Relaxed crystal structures

SrAg2PbSe4 (I222), relaxed in r2SCAN+rVV10:
{"group": "I222", "cell": {"a": 7.209, "b": 8.029, "c": 7.396}, "sites": [["Sr", "2a", 0, 0, 0], ["Ag", "4h", 0.5, 0.3147, 0], ["Pb", "2d", 0, 0.5, 0], ["Se", "8k", 0.2149, 0.3093, 0.2084]]}

MgAu2SnSe4 (I-4), relaxed in r2SCAN+rVV10:
{"group": "I-4", "cell": {"a": 5.978, "c": 11.895}, "sites": [["Au", "2a", 0, 0, 0], ["Au", "2c", 0, 0.5, 0.25], ["Mg", "2d", 0, 0.5, 0.75], ["Sn", "2b", 0, 0, 0.5], ["Se", "8g", 0.2536, 0.2508, 0.1254]]}

MgAu2SnS4 (I-42m), relaxed in r2SCAN+rVV10:
{"group": "I-42m", "cell": {"a": 5.693, "c": 11.432}, "sites": [["Mg", "2a", 0, 0, 0], ["Sn", "2b", 0, 0, 0.5], ["Au", "4d", 0, 0.5, 0.25], ["S", "8i", 0.2525, 0.2525, 0.1217]]}

PbMgAu2S4 (I-4), relaxed in r2SCAN+rVV10:
{"group": "I-4", "cell": {"a": 5.74, "c": 11.644}, "sites": [["Au", "2a", 0, 0, 0], ["Au", "2c", 0, 0.5, 0.25], ["Mg", "2d", 0, 0.5, 0.75], ["Pb", "2b", 0, 0, 0.5], ["S", "8g", 0.2446, 0.2406, 0.1297]]}

BaCu2GeSe4 (I222), relaxed in r2SCAN:
{"group": "I222", "cell": {"a": 6.528, "b": 8.36, "c": 7.666}, "sites": [["Ba", "2a", 0, 0, 0], ["Cu", "4h", 0.5, 0.3444, 0], ["Ge", "2d", 0, 0.5, 0], ["Se", "8k", 0.2138, 0.3346, 0.1752]]}

Ag2PbMgSe4 (I-4), relaxed in r2SCAN+rVV10:
{"group": "I-4", "cell": {"a": 6.098, "c": 11.929}, "sites": [["Ag", "2a", 0, 0, 0], ["Ag", "2c", 0, 0.5, 0.25], ["Mg", "2d", 0, 0.5, 0.75], ["Pb", "2b", 0, 0, 0.5], ["Se", "8g", 0.2515, 0.2439, 0.1293]]}
